Relaxed crystal structures

NiZrTe2 (P-3m1), relaxed in r2SCAN:
{"group": "P-3m1", "cell": {"a": 3.947, "c": 6.424}, "sites": [["Zr", "1a", 0, 0, 0], ["Ni", "1b", 0, 0, 0.5], ["Te", "2d", "1/3", "2/3", 0.2824]]}

ZrGaGe2 (Cmcm), relaxed in r2SCAN:
{"group": "Cmcm", "cell": {"a": 3.83, "b": 19.969, "c": 3.821}, "sites": [["Zr", "4c", 0, 0.4196, 0.25], ["Ge", "4c", 0, 0.0449, 0.25], ["Ga", "4c", 0, 0.6901, 0.25], ["Ge", "4c", 0, 0.816, 0.25]]}

ZrGa2Si (Cmcm), relaxed in r2SCAN:
{"group": "Cmcm", "cell": {"a": 3.812, "b": 19.891, "c": 3.728}, "sites": [["Zr", "4c", 0, 0.4268, 0.25], ["Si", "4c", 0, 0.0409, 0.25], ["Ga", "4c", 0, 0.6853, 0.25], ["Ga", "4c", 0, 0.814, 0.25]]}

ZrGa2Ge (Cmcm), relaxed in r2SCAN:
{"group": "Cmcm", "cell": {"a": 3.849, "b": 20.048, "c": 3.793}, "sites": [["Zr", "4c", 0, 0.425, 0.25], ["Ge", "4c", 0, 0.0478, 0.25], ["Ga", "4c", 0, 0.686, 0.25], ["Ga", "4c", 0, 0.8134, 0.25]]}

ZrZnSb2 (Pmmn), relaxed in r2SCAN:
{"group": "Pmmn", "origin": 2, "cell": {"a": 3.965, "b": 3.969, "c": 11.388}, "sites": [["Zr", "2b", 0.25, 0.75, 0.1834], ["Sb", "2b", 0.25, 0.75, 0.9111], ["Zn", "2a", 0.25, 0.25, 0.3842], ["Sb", "2a", 0.25, 0.25, 0.6254]]}

ZrCuSb2 (Pmmn), relaxed in r2SCAN:
{"group": "Pmmn", "origin": 2, "cell": {"a": 3.899, "b": 3.809, "c": 11.501}, "sites": [["Zr", "2b", 0.25, 0.75, 0.1861], ["Sb", "2b", 0.25, 0.75, 0.9131], ["Cu", "2a", 0.25, 0.25, 0.3903], ["Sb", "2a", 0.25, 0.25, 0.6209]]}

ZrAgSb2 (Pmmn), relaxed in r2SCAN:
{"group": "Pmmn", "origin": 2, "cell": {"a": 3.984, "b": 3.991, "c": 11.735}, "sites": [["Zr", "2b", 0.25, 0.75, 0.1757], ["Sb", "2b", 0.25, 0.75, 0.9109], ["Ag", "2a", 0.25, 0.25, 0.3908], ["Sb", "2a", 0.25, 0.25, 0.6372]]}

ZrZnAs2 (Pmmn), relaxed in r2SCAN:
{"group": "Pmmn", "origin": 2, "cell": {"a": 3.66, "b": 3.765, "c": 10.826}, "sites": [["Zr", "2b", 0.25, 0.75, 0.1741], ["As", "2b", 0.25, 0.75, 0.9084], ["Zn", "2a", 0.25, 0.25, 0.4001], ["As", "2a", 0.25, 0.25, 0.634]]}

ZrGa2Ge (Cmcm), relaxed in r2SCAN:
{"group": "Cmcm", "cell": {"a": 3.879, "b": 37.939, "c": 3.858}, "sites": [["Zr", "4c", 0, 0.4605, 0.25], ["Zr", "4c", 0, 0.1615, 0.25], ["Ge", "4c", 0, 0.0247, 0.25], ["Ge", "4c", 0, 0.7844, 0.25], ["Ga", "4c", 0, 0.9018, 0.25], ["Ga", "4c", 0, 0.5979, 0.25], ["Ga", "4c", 0, 0.3488, 0.25], ["Ga", "4c", 0, 0.718, 0.25]]}

ZrGa2Ge (Cmcm), relaxed in r2SCAN:
{"group": "Cmcm", "cell": {"a": 3.883, "b": 56.143, "c": 3.875}, "sites": [["Zr", "4c", 0, 0.4734, 0.25], ["Zr", "4c", 0, 0.1083, 0.25], ["Zr", "4c", 0, 0.3083, 0.25], ["Ge", "4c", 0, 0.0165, 0.25], ["Ge", "4c", 0, 0.7721, 0.25], ["Ge", "4c", 0, 0.7279, 0.25], ["Ga", "4c", 0, 0.9338, 0.25], ["Ga", "4c", 0, 0.5661, 0.25], ["Ga", "4c", 0, 0.3976, 0.25], ["Ga", "4c", 0, 0.8532, 0.25], ["Ga", "4c", 0, 0.6467, 0.25], ["Ga", "4c", 0, 0.1803, 0.25]]}

ZrGa2Ge (I-4m2), relaxed in r2SCAN:
{"group": "I-4m2", "cell": {"a": 3.944, "c": 8.875}, "sites": [["Zr", "2a", 0, 0, 0], ["Ga", "2b", 0, 0, 0.5], ["Ga", "2c", 0, 0.5, 0.25], ["Ge", "2d", 0, 0.5, 0.75]]}

ZrGa2Ge (Amm2), relaxed in r2SCAN:
{"group": "Amm2", "cell": {"a": 3.85, "b": 3.883, "c": 37.949}, "sites": [["Zr", "2b", 0.5, 0, 0.5395], ["Zr", "2a", 0, 0, 0.4595], ["Zr", "2a", 0, 0, 0.1603], ["Zr", "2b", 0.5, 0, 0.7821], ["Ge", "2a", 0, 0, 0.0267], ["Ge", "2b", 0.5, 0, 0.9779], ["Ge", "2b", 0.5, 0, 0.4052], ["Ge", "2a", 0, 0, 0.8362], ["Ga", "2a", 0, 0, 0.9023], ["Ga", "2b", 0.5, 0, 0.0989], ["Ga", "2a", 0, 0, 0.599], ["Ga", "2b", 0.5, 0, 0.6546], ["Ga", "2b", 0.5, 0, 0.2186], ["Ga", "2a", 0, 0, 0.7188], ["Ga", "2a", 0, 0, 0.2725], ["Ga", "2b", 0.5, 0, 0.339]]}
